Relaxed surfaces of Ta5Mo2Pd2N6 (P63/mmc)

Miller indices refer to the conventional cell with roughly a = 2.9 Å, c = 47.2 Å. A slab's termination, or an adsorbate's site, needn't be the most stable one. Unless it was free, the lattice is the bulk crystal's, which may come from another functional.

A (0001) slab (4 Mo, 12 N, 4 Pd and 10 Ta atoms), relaxed in RPBE:
30
Lattice="2.9421 0 0 -1.4711 2.5479 0 0 0 60.4787" pbc="T T F"
Pd 1.471 0.849 7.434
Mo 0 0 9.553
N 1.471 0.849 10.961
Ta 0 0 12.402
N 1.471 0.849 13.869
Ta 0 0 15.326
N 1.471 0.849 16.788
Ta 0 0 18.245
N 1.471 0.849 19.706
Ta 0 0 21.164
N 1.471 0.849 22.626
Ta 0 0 24.087
N 1.471 0.849 25.534
Mo 0 0 26.931
Pd 1.471 0.849 29.052
Pd 0 1.699 31.427
Mo 0 0 33.548
N 0 1.699 34.945
Ta 0 0 36.392
N 0 1.699 37.852
Ta 0 0 39.315
N 0 1.699 40.772
Ta 0 0 42.234
N 0 1.699 43.691
Ta 0 0 45.152
N 0 1.699 46.61
Ta 0 0 48.076
N 0 1.699 49.518
Mo 0 0 50.926
Pd 0 1.699 53.045

A (0001) slab with H added as an adsorbate (1 H, 12 Mo, 36 N, 12 Pd and 30 Ta atoms), relaxed in RPBE with the first 84 atoms held:
91
Lattice="0 5.0959 0 -4.4132 2.5479 0 0 0 60.4787" pbc="T T F"
Pd -1.471 0.849 6.184
Pd -2.942 3.397 6.184
Pd 0 3.397 6.184
Mo 0 0 8.303
Mo -1.471 2.548 8.303
Mo -2.942 5.096 8.303
N -1.471 0.849 9.711
N -2.942 3.397 9.711
N 0 3.397 9.711
Ta 0 0 11.152
Ta -1.471 2.548 11.152
Ta -2.942 5.096 11.152
N -1.471 0.849 12.619
N -2.942 3.397 12.619
N 0 3.397 12.619
Ta 0 0 14.076
Ta -1.471 2.548 14.076
Ta -2.942 5.096 14.076
N -1.471 0.849 15.538
N -2.942 3.397 15.538
N 0 3.397 15.538
Ta 0 0 16.995
Ta -1.471 2.548 16.995
Ta -2.942 5.096 16.995
N -1.471 0.849 18.456
N -2.942 3.397 18.456
N 0 3.397 18.456
Ta 0 0 19.914
Ta -1.471 2.548 19.914
Ta -2.942 5.096 19.914
N -1.471 0.849 21.376
N -2.942 3.397 21.376
N 0 3.397 21.376
Ta 0 0 22.837
Ta -1.471 2.548 22.837
Ta -2.942 5.096 22.837
N -1.471 0.849 24.284
N -2.942 3.397 24.284
N 0 3.397 24.284
Mo 0 0 25.681
Mo -1.471 2.548 25.681
Mo -2.942 5.096 25.681
Pd -1.471 0.849 27.802
Pd -2.942 3.397 27.802
Pd 0 3.397 27.802
Pd -2.942 1.699 30.177
Pd 0 1.699 30.177
Pd -1.471 4.247 30.177
Mo 0 0 32.298
Mo -1.471 2.548 32.298
Mo -2.942 5.096 32.298
N -2.942 1.699 33.695
N 0 1.699 33.695
N -1.471 4.247 33.695
Ta 0 0 35.142
Ta -1.471 2.548 35.142
Ta -2.942 5.096 35.142
N -2.942 1.699 36.602
N 0 1.699 36.602
N -1.471 4.247 36.602
Ta 0 0 38.065
Ta -1.471 2.548 38.065
Ta -2.942 5.096 38.065
N -2.942 1.699 39.522
N 0 1.699 39.522
N -1.471 4.247 39.522
Ta 0 0 40.984
Ta -1.471 2.548 40.984
Ta -2.942 5.096 40.984
N -2.942 1.699 42.441
N 0 1.699 42.441
N -1.471 4.247 42.441
Ta 0 0 43.902
Ta -1.471 2.548 43.902
Ta -2.942 5.096 43.902
N -2.942 1.699 45.36
N 0 1.699 45.36
N -1.471 4.247 45.36
Ta 0 0 46.826
Ta -1.471 2.548 46.826
Ta -2.942 5.096 46.826
N -2.942 1.699 48.268
N 0 1.699 48.268
N -1.471 4.247 48.268
Mo 0 0 49.674
Mo -1.471 2.548 49.666
Mo -2.942 5.096 49.666
Pd -2.973 1.716 51.816
Pd 0 1.663 51.816
Pd -1.44 4.264 51.816
H 0 0 52.7

A (0001) slab with H added as an adsorbate (1 H, 12 Mo, 36 N, 12 Pd and 30 Ta atoms), relaxed in RPBE with the first 84 atoms held:
91
Lattice="0 5.0959 0 -4.4132 2.5479 0 0 0 60.4787" pbc="T T F"
Pd -1.471 0.849 6.184
Pd -2.942 3.397 6.184
Pd 0 3.397 6.184
Mo 0 0 8.303
Mo -1.471 2.548 8.303
Mo -2.942 5.096 8.303
N -1.471 0.849 9.711
N -2.942 3.397 9.711
N 0 3.397 9.711
Ta 0 0 11.152
Ta -1.471 2.548 11.152
Ta -2.942 5.096 11.152
N -1.471 0.849 12.619
N -2.942 3.397 12.619
N 0 3.397 12.619
Ta 0 0 14.076
Ta -1.471 2.548 14.076
Ta -2.942 5.096 14.076
N -1.471 0.849 15.538
N -2.942 3.397 15.538
N 0 3.397 15.538
Ta 0 0 16.995
Ta -1.471 2.548 16.995
Ta -2.942 5.096 16.995
N -1.471 0.849 18.456
N -2.942 3.397 18.456
N 0 3.397 18.456
Ta 0 0 19.914
Ta -1.471 2.548 19.914
Ta -2.942 5.096 19.914
N -1.471 0.849 21.376
N -2.942 3.397 21.376
N 0 3.397 21.376
Ta 0 0 22.837
Ta -1.471 2.548 22.837
Ta -2.942 5.096 22.837
N -1.471 0.849 24.284
N -2.942 3.397 24.284
N 0 3.397 24.284
Mo 0 0 25.681
Mo -1.471 2.548 25.681
Mo -2.942 5.096 25.681
Pd -1.471 0.849 27.802
Pd -2.942 3.397 27.802
Pd 0 3.397 27.802
Pd -2.942 1.699 30.177
Pd 0 1.699 30.177
Pd -1.471 4.247 30.177
Mo 0 0 32.298
Mo -1.471 2.548 32.298
Mo -2.942 5.096 32.298
N -2.942 1.699 33.695
N 0 1.699 33.695
N -1.471 4.247 33.695
Ta 0 0 35.142
Ta -1.471 2.548 35.142
Ta -2.942 5.096 35.142
N -2.942 1.699 36.602
N 0 1.699 36.602
N -1.471 4.247 36.602
Ta 0 0 38.065
Ta -1.471 2.548 38.065
Ta -2.942 5.096 38.065
N -2.942 1.699 39.522
N 0 1.699 39.522
N -1.471 4.247 39.522
Ta 0 0 40.984
Ta -1.471 2.548 40.984
Ta -2.942 5.096 40.984
N -2.942 1.699 42.441
N 0 1.699 42.441
N -1.471 4.247 42.441
Ta 0 0 43.902
Ta -1.471 2.548 43.902
Ta -2.942 5.096 43.902
N -2.942 1.699 45.36
N 0 1.699 45.36
N -1.471 4.247 45.36
Ta 0 0 46.826
Ta -1.471 2.548 46.826
Ta -2.942 5.096 46.826
N -2.942 1.699 48.268
N 0 1.699 48.268
N -1.471 4.247 48.268
Mo -1.491 2.559 49.673
Mo -2.922 5.107 49.673
Mo 0 5.073 49.673
Pd -2.942 1.699 51.803
Pd 0 1.699 51.797
Pd -1.471 4.247 51.803
H 0 1.699 53.402
